Relaxed point defects in AgLiLa2Te4 (P-4)

Each is one defect in a periodic cell, named by the atoms that it adds and removes. Nearby atoms may have rearranged, and its site needn't be the most stable one. Unless it was free, the lattice is the bulk crystal's, which may come from another functional.

One Te vacancy (Ag8La16Li8Te31), relaxed in r2SCAN+rVV10:
63
Lattice="7.484 7.484 -9.5936 7.484 -7.484 -9.5936 -14.968 -14.968 0" pbc="T T T"
La 0.193 -11.074 -15.618
La 7.537 -3.737 -15.607
Te 5.132 -9.102 -15.46
Te -2.237 -16.449 -15.396
Ag 0.059 -14.88 -14.417
Ag 7.516 -0.018 -14.395
Li -3.758 -18.684 -14.325
Ag 0 -7.49 -14.327
Ag 7.422 -7.493 -14.334
Te -1.523 -12.622 -13.396
La 3.661 -7.398 -13.18
Te 5.939 -5.2 -13.245
Te 9.001 -2.2 -13.167
La -3.796 -14.823 -13.11
Te 1.456 -9.67 -13.017
Te 5.327 -8.937 -10.893
Te -2.208 -16.525 -10.83
La 7.465 -3.738 -10.789
La 0.267 -3.59 -10.81
La 7.583 3.788 -10.765
La -0.159 -11.365 -10.747
Te -5.203 -13.45 -10.592
Te -2.309 -9.07 -10.648
Te 2.348 -5.931 -10.633
Te 5.205 -1.599 -10.571
Li 3.676 -11.182 -9.887
Ag 0.042 -7.56 -9.566
Ag -7.504 -7.546 -9.522
Ag -0.039 -0.049 -9.53
Li -3.757 -11.296 -9.37
Li 3.813 -3.758 -9.328
Te -1.439 -5.263 -8.621
Ag -6.943 -16.45 -8.499
Te 1.55 -9.788 -8.509
Te 5.757 2.477 -8.511
La -3.844 -15.247 -8.394
La 3.869 -7.599 -8.364
La 3.682 0.144 -8.385
Te -1.574 -12.918 -8.271
Te -5.981 -9.672 -8.293
La -3.78 -7.377 -8.347
Te 6.11 -5.295 -8.304
Te 1.49 -2.164 -8.244
Te -9.61 -16.391 -6.069
Te -5.367 -13.555 -6.073
Te 2.204 -6.024 -6.059
La -7.629 -11.312 -6.04
Te -2.164 -8.966 -6.045
La -0.115 -3.864 -6.016
Te -5.123 -5.877 -5.824
Te 2.25 1.509 -5.837
Li 3.741 -3.723 -5.058
Li -3.747 -11.245 -5.028
Li -3.718 -3.755 -4.432
Te -5.919 -9.75 -3.817
Te 1.517 -2.283 -3.743
La -11.163 -15.079 -3.569
La -3.613 -7.618 -3.518
Te -1.434 -5.338 -3.499
Te -8.999 -12.728 -3.45
Te -5.368 -6.071 -1.289
Te -12.805 -13.522 -1.24
Li -10.634 -11.777 -1.096
